Relaxed structures from a DFT study of these cases:
- an O vacancy near the interface of amorphous HfO2 on amorphous InGa3Zn2O8
- an O vacancy with added 2 F near the interface of amorphous HfO2 on amorphous InGa3Zn2O8

They can include metastable forms and reference structures, such as a clean host or a free molecule. Learned potentials proposed many of the starting structures, and made any amorphous part.

A periodic cell (F2Ga30Hf40In10O159Zn20, charge +1, net moment 1 μB), relaxed in r2SCAN:
261
Lattice="11 0 0 0 11 0 0 0 25.96" pbc="T T T"
O 6.262 8.315 0.031
Ga 0.905 4.794 0.118
O 2.041 1.375 0.416
Ga 1.772 9.379 0.6
O 4.477 10.982 0.663
O 4.495 5.76 0.754
O 0.414 8.133 0.848
O 10.285 5.799 0.911
O 3.411 8.477 0.898
Zn 4.748 1.914 1.022
In 9.722 2.555 1.207
O 7.651 10.029 1.268
O 1.831 5.479 1.633
O 7.183 5.818 1.69
Zn 7.035 7.923 1.794
In 9.742 9.803 1.758
Zn 7.204 0.803 1.86
O 0.938 10.47 1.892
O 6.319 2.601 2.088
Zn 5.702 4.578 2.075
Ga 4.503 9.792 2.094
Ga 0.51 6.753 2.217
Ga 1.639 1.275 2.29
O 8.956 7.775 2.343
O 9.286 0.897 2.413
O 3.351 2.129 2.428
O 0.603 2.902 2.361
In 3.468 6.793 2.452
Ga 8.877 5.652 2.558
O 8.919 3.766 2.664
Zn 2.694 3.919 2.699
O 5.216 8.112 2.873
O 5.759 0.026 3.108
O 1.695 7.876 3.09
O 4.288 4.967 3.399
O 3.246 10.254 3.362
O 10.605 5.791 3.525
Zn 7.53 2.87 3.666
Ga 1.436 9.661 3.716
Zn 4.146 0.982 3.876
Ga 0.18 4.051 3.858
O 10.285 9.656 3.92
O 1.181 0.737 4.115
O 8.174 6.058 4.316
In 10.085 0.805 4.477
O 1.914 4.306 4.515
In 9.065 7.959 4.501
Ga 6.777 10.609 4.563
Ga 5.428 7.867 4.731
O 7.102 8.844 4.734
O 8.031 0.973 4.946
O 3.446 6.94 4.865
O 10.278 2.954 5.025
O 6.563 3.56 5.116
Ga 3.475 5.091 5.174
O 3.668 1.922 5.406
Ga 7.198 5.188 5.564
O 1.597 9.311 5.568
O 5.851 6.409 5.728
O 5.885 0.242 6.029
In 1.874 1.184 6.09
Ga 2.754 8.051 6.147
Zn 5.029 2.928 6.246
O 4.575 8.704 6.343
O 10.798 0.311 6.546
O 9.754 7.901 6.45
Zn 0.028 9.309 6.723
Ga 7.474 1.141 6.796
Ga 10.441 3.405 6.802
O 4.034 4.555 6.856
Ga 4.746 10.378 7.158
O 1.027 2.631 7.339
O 7.938 5.193 7.274
O 10.541 5.154 7.278
Zn 5.666 7.23 7.427
O 3.014 10.946 7.421
O 6.314 2.342 7.593
O 9.079 2.317 7.555
Ga 9.118 6.623 7.619
O 2.03 7.459 7.724
O 8.316 10.761 7.791
Ga 9.935 0.629 8.215
O 7.415 7.657 8.216
Zn 0.924 5.894 8.284
In 7.692 3.62 8.689
O 0.386 9.833 8.673
O 5.782 10.405 8.652
Ga 4.189 4.677 8.802
O 4.547 6.664 8.89
Ga 7.453 9.421 8.866
Zn 1.77 2.668 9.032
Ga 2.197 10.317 8.952
O 3.769 2.868 9.138
Zn 5.469 1.548 9.197
O 10.203 6.907 9.203
Ga 2.856 7.392 9.466
O 6.003 4.628 9.592
O 2.37 5.469 9.596
O 3.473 9.171 9.613
O 1.951 0.782 9.982
O 9.918 1.019 10.042
Ga 10.714 8.7 10.027
O 7.188 2.049 10.084
O 8.945 9.338 10.135
In 6.322 6.643 10.204
O 8.868 4.166 10.44
O 6.433 8.823 10.491
O 1.335 7.845 10.598
Ga 9.559 5.878 10.675
Ga 4.887 9.899 10.691
O 4.849 0.723 10.8
O 1.132 3.15 10.765
Ga 8.312 0.925 11.012
Zn 0.495 0.463 11.16
In 3.315 2.005 11.214
O 8.153 6.862 11.186
Ga 1.844 4.811 11.422
Zn 7.218 3.465 11.552
O 3.549 4.038 11.668
O 10.979 5.336 11.68
Ga 7.956 8.801 11.697
O 5.063 6.705 11.869
O 0.087 9.617 11.852
In 10.265 3.147 12.008
O 7.693 10.675 12.208
O 4.544 9.397 12.409
O 8.343 2.1 12.498
Ga 4.73 5.078 12.519
Ga 1.138 8.053 12.493
O 10.967 1.301 12.83
O 2.109 6.335 12.813
O 2.797 0.94 12.922
O 6.236 4.143 12.966
Zn 5.692 8.065 13.204
O 1.288 3.738 13.321
O 10.586 7.424 13.397
O 7.595 8.241 13.39
Zn 10.355 10.406 13.462
Zn 3.457 10.231 13.636
O 9.701 4.205 13.792
Hf 0.238 5.533 13.857
Hf 7.405 0.804 14.075
Hf 1.559 1.958 14.093
O 2.108 8.626 14.057
O 4.285 5.243 14.362
Zn 8.915 7.449 14.541
O 5.722 2.025 14.683
Hf 3.171 6.923 14.705
O 8.908 10.672 14.731
Hf 5.724 4.016 15.026
O 4.907 7.944 14.975
O 0.513 10.785 15.043
O 8.462 2.139 15.321
O 6.11 10.614 15.26
O 1.649 5.669 15.351
O 3.037 2.461 15.479
O 3.284 10.586 15.53
O 7.313 5.068 15.572
O 10.058 5.964 15.598
O 0.407 2.186 15.755
Hf 9.114 4.094 15.784
Hf 9.933 0.85 16.091
Hf 4.598 0.99 16.094
Hf 1.553 9.457 16.131
O 7.928 7.861 16.166
Hf 6.153 8.863 16.419
O 2.675 7.66 16.602
O 10.976 8.115 16.695
O 5.395 3.953 17.012
O 10.949 4.128 17.03
Hf 1.827 3.002 17.134
Hf 0.675 6.216 17.058
O 10.1 10.386 17.489
O 5.946 1.212 17.593
O 5.459 7.198 17.553
O 8.432 4.284 17.699
Hf 9.123 8.493 17.73
Hf 6.839 5.644 17.776
O 9.5 1.837 17.866
O 3.488 1.867 17.866
O 4.925 9.728 17.916
O 7.484 9.704 17.886
O 2.14 10.065 17.886
O 2.17 4.839 18.004
Hf 3.659 8.101 18.429
O 1.03 1.804 18.55
O 8.224 6.852 18.685
Hf 5.271 2.85 18.771
Hf 10.053 3.651 18.864
O 10.745 5.778 18.89
O 1.635 7.537 19.008
Hf 10.023 0.415 19.236
Hf 6.382 10.927 19.193
Hf 2.666 0.491 19.275
O 6.069 4.778 19.397
O 10.108 8.446 19.547
O 3.819 6.47 19.662
O 6.904 2.104 19.781
Hf 1.763 5.632 19.905
O 4.623 0.927 19.969
O 3.248 9.437 20.1
O 8.325 10.803 20.124
O 8.846 4.534 20.229
O 0.736 10.802 20.152
O 0.709 3.914 20.314
O 9.817 2.093 20.441
O 4.153 3.456 20.378
Hf 9.451 6.495 20.426
Hf 0.932 8.793 20.519
O 6.117 9.701 20.89
O 2.371 1.594 21.051
Hf 4.727 5.322 21.133
Hf 7.631 3.262 21.232
O 0.374 6.804 21.283
O 8.054 7.65 21.344
Hf 0.556 2.248 21.455
O 2.636 5.6 21.737
Hf 8.074 9.61 21.791
Hf 4.178 1.993 21.929
Hf 4.36 9.045 21.863
O 10.202 9.467 21.949
O 6.622 4.888 21.951
O 5.254 7.161 22.037
O 2.27 8.45 22.151
O 6.197 2.169 22.473
O 9.117 5.62 22.489
O 4.308 10.956 22.527
O 4.236 3.969 22.844
O 8.652 2.766 22.927
Hf 7.205 6.628 22.933
O 0.544 0.804 23.027
Hf 1.612 6.778 23.049
O 0.423 3.359 23.115
O 7.09 8.674 23.45
O 8.584 10.757 23.5
Hf 9.679 4.294 23.849
Hf 10.584 10.192 23.767
O 3.154 1.707 23.853
O 0.347 8.245 24.017
O 4.23 8.972 24.068
Hf 7.032 2.204 24.296
O 3.075 6.347 24.399
O 0.282 5.735 24.469
O 5.769 5.924 24.47
Hf 1.246 1.996 24.594
Hf 3.974 10.931 24.563
O 6.137 0.347 24.67
Hf 4.112 4.457 24.71
O 8.428 6.59 24.721
O 1.942 10.409 25.038
O 8.084 3.855 25.104
Hf 7.419 9.825 25.102
O 2.31 3.785 25.348
Hf 4.586 7.432 25.344
F 10.652 0.746 25.4
O 5.393 2.978 25.363
Hf 10.163 7.314 25.364
O 9.45 9.299 25.474
O 10.767 3.323 25.59
Zn 7.204 5.436 25.782
F 8.185 1.377 25.906

A periodic cell (F2Ga30Hf40In10O159Zn20, charge +2), relaxed in r2SCAN:
261
Lattice="11 0 0 0 11 0 0 0 25.96" pbc="T T T"
F 8.153 1.574 0.036
O 6.238 8.35 0.041
Ga 0.907 4.834 0.084
O 1.103 1.619 0.644
Ga 1.781 9.431 0.576
O 4.317 0.025 0.685
O 4.496 5.741 0.731
O 10.274 5.87 0.927
O 0.395 8.197 0.861
O 3.406 8.487 0.89
Zn 4.781 1.92 1.021
O 7.696 10.08 1.227
In 10.031 2.486 1.285
O 1.823 5.512 1.606
O 7.18 5.821 1.674
Zn 7.281 0.861 1.835
Zn 7.029 7.933 1.789
In 9.772 9.782 1.779
O 1.05 10.431 1.978
O 6.284 2.618 2.135
Zn 5.695 4.576 2.058
Ga 4.493 9.796 2.101
Ga 0.518 6.78 2.207
O 8.919 7.803 2.339
O 9.365 0.872 2.436
Ga 1.633 1.305 2.36
O 3.336 2.106 2.384
In 3.475 6.78 2.427
Ga 8.896 5.628 2.506
O 0.691 3.07 2.622
O 8.952 3.747 2.58
Zn 2.631 3.907 2.776
O 5.229 8.099 2.851
O 5.801 0.03 3.063
O 1.727 7.848 3.112
O 4.27 4.953 3.398
O 3.332 10.203 3.48
Zn 7.579 2.929 3.625
O 10.588 5.885 3.559
Ga 1.496 9.634 3.733
Zn 4.185 0.997 3.838
Ga 0.196 4.192 4.033
O 10.305 9.629 3.954
O 1.194 0.74 4.156
O 8.165 6.017 4.283
In 10.102 0.796 4.5
In 9.075 7.917 4.484
Ga 6.787 10.594 4.538
O 1.937 4.426 4.657
Ga 5.427 7.856 4.717
O 7.098 8.826 4.744
O 3.507 6.987 4.871
O 8.054 0.935 4.957
O 10.241 3 5.071
O 6.636 3.505 5.153
Ga 3.548 5.143 5.207
O 3.691 1.93 5.382
Ga 7.218 5.17 5.559
O 1.614 9.313 5.597
O 5.855 6.377 5.711
O 5.902 0.23 6.026
In 1.905 1.188 6.094
Zn 5.057 2.914 6.219
Ga 2.784 8.065 6.164
O 4.607 8.691 6.398
O 9.746 7.88 6.454
O 10.804 0.309 6.569
Zn 0.007 9.304 6.686
Ga 7.483 1.132 6.779
Ga 10.439 3.379 6.846
O 4.102 4.545 6.884
Ga 4.765 10.379 7.158
O 10.538 5.132 7.318
O 7.933 5.19 7.286
O 1.045 2.621 7.353
Zn 5.678 7.201 7.413
O 3.041 10.963 7.437
O 6.302 2.317 7.618
O 9.068 2.295 7.585
Ga 9.131 6.605 7.626
O 2.063 7.431 7.731
O 8.303 10.749 7.801
Ga 9.931 0.601 8.222
O 7.412 7.638 8.236
Zn 0.957 5.874 8.259
In 7.699 3.613 8.686
O 0.398 9.806 8.669
O 5.769 10.429 8.696
Ga 4.216 4.659 8.813
O 4.574 6.645 8.906
Ga 7.47 9.407 8.864
Ga 2.201 10.297 8.938
Zn 1.791 2.626 9.036
Zn 5.467 1.559 9.216
O 3.803 2.833 9.17
O 10.208 6.892 9.217
Ga 2.877 7.37 9.469
O 6.023 4.604 9.636
O 2.395 5.44 9.592
O 3.478 9.158 9.626
O 1.969 0.751 9.992
O 9.921 1.004 10.044
Ga 10.732 8.665 10.012
O 7.178 2.024 10.092
O 8.965 9.319 10.124
In 6.343 6.636 10.198
O 8.873 4.145 10.443
O 6.455 8.814 10.493
O 1.352 7.815 10.603
Ga 4.918 9.902 10.629
Ga 9.571 5.857 10.679
O 4.866 0.736 10.829
O 1.181 3.121 10.774
Ga 8.324 0.908 11.016
Zn 0.498 0.415 11.145
In 3.291 2.004 11.249
O 8.166 6.846 11.209
Ga 1.861 4.802 11.412
Zn 7.213 3.47 11.543
O 3.568 4.041 11.68
O 10.992 5.298 11.675
Ga 7.993 8.788 11.685
O 5.065 6.732 11.87
O 0.077 9.58 11.857
In 10.274 3.13 12.01
O 7.728 10.649 12.212
O 4.623 9.47 12.402
O 8.322 2.093 12.49
Ga 4.739 5.095 12.53
Ga 1.127 8.023 12.491
O 10.942 1.271 12.797
O 2.111 6.306 12.821
O 2.778 0.894 12.922
O 6.255 4.173 12.957
Zn 5.703 8.076 13.178
O 1.274 3.685 13.325
O 10.578 7.379 13.393
O 7.605 8.227 13.388
Zn 10.343 10.396 13.456
Zn 3.448 10.204 13.631
O 9.694 4.184 13.794
Hf 0.249 5.488 13.863
O 2.117 8.616 14.03
Hf 7.391 0.793 14.078
Hf 1.516 1.895 14.107
O 4.306 5.242 14.373
Zn 8.93 7.403 14.556
O 5.698 2.021 14.666
Hf 3.166 6.905 14.708
O 8.906 10.658 14.729
O 4.909 7.948 14.932
Hf 5.76 4.012 15.02
O 0.541 10.831 15.027
O 6.102 10.606 15.237
O 8.425 2.121 15.32
O 1.654 5.644 15.36
O 2.984 2.403 15.478
O 3.292 10.552 15.52
O 7.347 5.055 15.573
O 10.066 5.937 15.599
O 0.32 2.242 15.723
Hf 9.144 4.052 15.806
Hf 9.916 0.846 16.091
Hf 4.581 0.988 16.087
O 7.923 7.841 16.15
Hf 1.54 9.459 16.135
Hf 6.15 8.865 16.405
O 2.67 7.667 16.584
O 10.97 8.104 16.668
O 5.395 3.951 16.994
Hf 1.808 3.002 17.127
O 10.951 4.133 17.059
Hf 0.678 6.209 17.07
O 5.446 7.199 17.527
O 10.13 10.376 17.472
O 5.939 1.213 17.57
O 8.432 4.277 17.707
Hf 9.124 8.491 17.72
Hf 6.848 5.645 17.759
O 7.487 9.707 17.849
O 9.489 1.833 17.858
O 3.487 1.879 17.86
O 4.926 9.73 17.887
O 2.152 10.055 17.875
O 2.172 4.832 18.004
Hf 3.649 8.11 18.417
O 1.024 1.782 18.51
O 8.222 6.853 18.67
Hf 5.265 2.851 18.764
Hf 10.051 3.643 18.89
O 10.739 5.773 18.898
O 1.634 7.526 18.993
Hf 10.031 0.409 19.227
Hf 6.384 10.939 19.18
Hf 2.675 0.493 19.274
O 6.052 4.794 19.375
O 10.112 8.439 19.521
O 3.813 6.456 19.638
O 6.904 2.102 19.764
Hf 1.748 5.612 19.909
O 4.629 0.924 19.953
O 3.256 9.434 20.079
O 0.75 10.802 20.135
O 8.322 10.797 20.088
O 8.834 4.532 20.244
O 0.709 3.897 20.316
O 9.831 2.077 20.428
O 4.176 3.446 20.388
Hf 9.447 6.499 20.437
Hf 0.927 8.794 20.515
O 6.106 9.71 20.858
O 2.385 1.614 21.028
Hf 4.731 5.317 21.137
Hf 7.616 3.241 21.245
O 0.378 6.8 21.276
O 8.033 7.648 21.318
Hf 0.557 2.206 21.482
O 2.652 5.616 21.725
Hf 8.055 9.609 21.766
O 6.618 4.883 21.934
Hf 4.364 9.051 21.857
O 10.192 9.462 21.9
Hf 4.168 1.998 21.957
O 5.245 7.163 21.997
O 2.271 8.455 22.124
O 6.187 2.168 22.476
O 9.116 5.656 22.48
O 4.297 10.969 22.525
O 8.672 2.729 22.896
O 4.218 3.972 22.853
Hf 7.192 6.634 22.93
O 0.631 0.752 22.971
O 0.415 3.308 23.135
Hf 1.605 6.8 23.059
O 7.036 8.679 23.411
O 8.546 10.738 23.448
Hf 10.59 10.204 23.722
Hf 9.666 4.28 23.828
O 3.155 1.703 23.949
O 0.366 8.265 24
O 4.211 8.952 24.039
Hf 7.033 2.217 24.308
O 0.268 5.769 24.443
O 5.746 5.963 24.443
O 3.052 6.35 24.409
Hf 3.946 10.905 24.567
O 6.133 0.346 24.738
Hf 1.215 1.975 24.652
Hf 4.093 4.457 24.738
O 8.406 6.684 24.714
O 7.954 3.975 24.904
O 1.92 10.475 25.033
F 10.39 0.83 25.087
Hf 7.428 9.816 25.076
O 2.289 3.784 25.331
Hf 4.573 7.445 25.336
O 5.387 2.992 25.376
Hf 10.163 7.349 25.353
O 9.464 9.323 25.438
O 10.66 3.472 25.564
Zn 7.189 5.496 25.767

A periodic cell (F2Ga30Hf40In10O159Zn20), relaxed in r2SCAN:
261
Lattice="11 0 0 0 11 0 0 0 25.96" pbc="T T T"
O 6.173 8.405 0.029
Ga 0.888 4.857 0.127
O 0.624 1.368 0.441
Ga 1.782 9.427 0.55
O 4.426 0.043 0.684
F 7.469 2.088 0.705
O 4.443 5.778 0.752
O 0.385 8.203 0.849
O 10.256 5.886 0.884
O 3.393 8.507 0.916
Zn 4.828 1.971 0.962
In 9.776 2.5 1.127
O 7.817 9.893 1.175
O 1.786 5.56 1.628
O 7.128 5.859 1.673
Zn 7.04 7.955 1.761
In 9.858 9.748 1.808
Zn 7.374 0.585 1.918
O 1.066 10.406 1.975
O 3.106 2.095 2.119
Zn 5.569 4.685 2.079
Ga 4.498 9.827 2.121
Ga 1.404 1.331 2.171
Ga 0.455 6.802 2.232
O 9.338 0.844 2.402
O 0.546 3.072 2.424
O 8.96 7.746 2.373
O 5.702 2.768 2.527
O 8.823 3.762 2.54
Ga 8.837 5.655 2.543
In 3.401 6.836 2.472
Zn 2.602 3.893 2.707
O 5.199 8.112 2.87
O 5.871 0.031 3.025
O 1.66 7.897 3.136
O 4.139 5.028 3.414
Zn 7.36 3.021 3.506
O 10.55 5.825 3.531
O 3.385 10.304 3.494
Zn 4.255 1.308 3.59
Ga 1.58 9.72 3.737
Ga 0.13 4.112 3.919
O 10.233 9.656 3.977
O 1.139 0.784 4.08
O 8.132 6.051 4.313
In 10.056 0.809 4.494
In 9.018 7.962 4.513
O 1.856 4.325 4.586
Ga 6.729 10.609 4.59
Ga 5.382 7.854 4.734
O 7.043 8.84 4.771
O 3.432 6.979 4.913
O 8.031 0.899 4.987
O 10.209 2.984 5.038
O 3.695 2.032 5.242
O 6.668 3.522 5.194
Ga 3.415 5.116 5.2
Ga 7.201 5.191 5.594
O 1.612 9.365 5.592
O 5.832 6.398 5.739
O 5.841 0.288 6.031
In 1.932 1.274 5.989
Zn 5.05 2.939 6.199
Ga 2.742 8.088 6.184
O 4.566 8.714 6.393
O 9.737 7.909 6.463
O 10.797 0.348 6.562
Zn 10.982 9.358 6.657
Ga 7.46 1.168 6.783
Ga 10.436 3.402 6.806
O 4.022 4.551 6.864
Ga 4.728 10.404 7.157
O 1.058 2.665 7.299
O 7.925 5.221 7.314
O 10.527 5.153 7.298
O 3.016 0.043 7.398
Zn 5.656 7.249 7.426
O 9.075 2.33 7.584
O 6.292 2.351 7.609
Ga 9.118 6.635 7.637
O 2.011 7.454 7.737
O 8.286 10.784 7.813
Ga 9.919 0.632 8.214
O 7.401 7.671 8.232
Zn 0.926 5.881 8.281
In 7.681 3.623 8.694
O 0.372 9.828 8.66
O 5.756 10.413 8.666
Ga 4.184 4.679 8.794
O 4.538 6.672 8.897
Ga 7.439 9.436 8.87
Ga 2.172 10.35 8.891
Zn 1.758 2.66 9.011
Zn 5.455 1.559 9.205
O 3.755 2.875 9.155
O 10.2 6.906 9.223
Ga 2.846 7.405 9.464
O 5.992 4.63 9.603
O 2.366 5.472 9.604
O 3.443 9.197 9.566
O 1.932 0.784 9.969
O 9.911 1.015 10.048
Ga 10.714 8.693 10.016
O 7.178 2.054 10.099
O 8.942 9.336 10.139
In 6.317 6.647 10.195
O 8.865 4.163 10.454
O 6.42 8.829 10.497
O 1.335 7.838 10.61
Ga 9.555 5.874 10.689
Ga 4.863 9.908 10.656
O 4.838 0.731 10.812
O 1.131 3.151 10.757
Ga 8.306 0.926 11.014
Zn 0.486 0.439 11.149
In 3.291 2.005 11.208
O 8.145 6.859 11.193
Ga 1.844 4.812 11.414
Zn 7.221 3.465 11.557
O 3.54 4.028 11.696
O 10.974 5.323 11.697
Ga 7.949 8.802 11.693
O 5.063 6.684 11.869
O 0.079 9.597 11.862
In 10.267 3.139 12.014
O 7.686 10.676 12.21
O 4.494 9.369 12.366
O 8.343 2.095 12.508
Ga 4.739 5.059 12.53
Ga 1.129 8.033 12.5
O 10.96 1.284 12.82
O 2.105 6.316 12.823
O 2.782 0.922 12.911
O 6.253 4.14 12.982
Zn 5.675 8.07 13.17
O 1.28 3.709 13.331
O 10.581 7.394 13.414
O 7.579 8.245 13.386
Zn 10.36 10.399 13.462
Zn 3.44 10.213 13.618
O 9.704 4.181 13.819
Hf 0.246 5.503 13.878
Hf 7.409 0.797 14.075
Hf 1.546 1.924 14.096
O 2.099 8.605 14.063
O 4.303 5.224 14.38
Zn 8.917 7.436 14.515
O 5.718 2.014 14.694
Hf 3.179 6.906 14.703
O 8.914 10.655 14.726
Hf 5.753 4.004 15.042
O 4.918 7.925 14.953
O 0.539 10.791 15.038
O 6.115 10.598 15.239
O 8.458 2.115 15.336
O 1.668 5.645 15.364
O 3.021 2.406 15.49
O 3.291 10.555 15.517
O 7.35 5.033 15.609
O 10.086 5.918 15.63
O 0.375 2.197 15.745
Hf 9.155 4.05 15.826
Hf 9.94 0.827 16.09
Hf 4.603 0.954 16.096
O 7.954 7.828 16.142
Hf 1.562 9.443 16.143
Hf 6.176 8.838 16.384
O 2.709 7.655 16.592
O 0.003 8.08 16.684
O 5.405 3.954 17.026
Hf 1.836 2.961 17.143
O 10.972 4.093 17.078
Hf 0.698 6.181 17.077
O 10.156 10.353 17.469
O 5.982 1.219 17.569
O 5.497 7.188 17.552
O 8.454 4.245 17.747
Hf 9.148 8.464 17.708
Hf 6.867 5.614 17.787
O 7.513 9.685 17.834
O 3.519 1.845 17.874
O 9.534 1.809 17.868
O 4.947 9.731 17.855
O 2.171 10.039 17.897
O 2.201 4.793 18.001
Hf 3.697 8.078 18.419
O 1.072 1.731 18.543
O 8.264 6.821 18.67
Hf 5.295 2.825 18.778
Hf 10.072 3.618 18.915
O 10.77 5.734 18.916
O 1.667 7.49 18.973
Hf 6.42 10.924 19.141
Hf 10.105 0.389 19.223
Hf 2.72 0.457 19.299
O 6.117 4.739 19.419
O 10.142 8.405 19.511
O 3.843 6.416 19.626
O 6.928 2.079 19.795
Hf 1.794 5.593 19.902
O 4.667 0.903 19.962
O 8.369 10.775 20.047
O 3.308 9.408 20.082
O 0.805 10.771 20.178
O 0.772 3.854 20.317
O 8.913 4.51 20.332
O 9.917 2.035 20.428
O 4.213 3.405 20.418
Hf 9.483 6.486 20.449
Hf 0.979 8.753 20.488
O 6.126 9.68 20.794
O 2.429 1.531 21.131
Hf 4.735 5.306 21.141
Hf 7.577 3.271 21.265
O 0.417 6.767 21.267
O 8.017 7.601 21.286
Hf 0.619 2.214 21.496
O 2.67 5.578 21.722
Hf 8.05 9.552 21.665
O 10.281 9.377 21.846
Hf 4.415 9.037 21.881
Hf 4.252 1.986 22.003
O 6.625 4.909 21.976
O 5.237 7.141 21.997
O 2.316 8.435 22.107
O 6.266 2.175 22.585
O 9.133 5.764 22.603
O 4.407 10.962 22.567
O 8.75 2.771 22.829
O 4.237 3.951 22.868
Hf 7.18 6.663 22.959
Hf 1.653 6.773 23.044
O 0.572 3.388 23.107
O 0.457 0.877 23.199
O 6.913 8.718 23.297
O 8.609 10.585 23.327
Hf 10.599 10.129 23.632
Hf 9.766 4.261 23.756
O 3.227 1.696 24
O 0.428 8.252 23.98
O 4.197 8.928 24.045
Hf 7.22 2.184 24.411
O 0.3 5.791 24.446
O 3.082 6.324 24.39
O 5.769 5.96 24.484
Hf 4.021 10.874 24.604
Hf 1.311 2.077 24.688
Hf 4.148 4.446 24.745
O 6.322 0.308 24.789
O 8.306 7 24.805
O 8.082 4.035 24.911
Hf 7.513 9.704 25.01
O 2.027 10.461 25.033
F 9.046 1.346 25.121
Hf 10.191 7.361 25.325
O 5.45 3.017 25.359
O 2.336 3.788 25.443
Hf 4.551 7.434 25.377
O 9.608 9.43 25.376
O 10.7 3.509 25.509
Zn 7.27 5.533 25.767
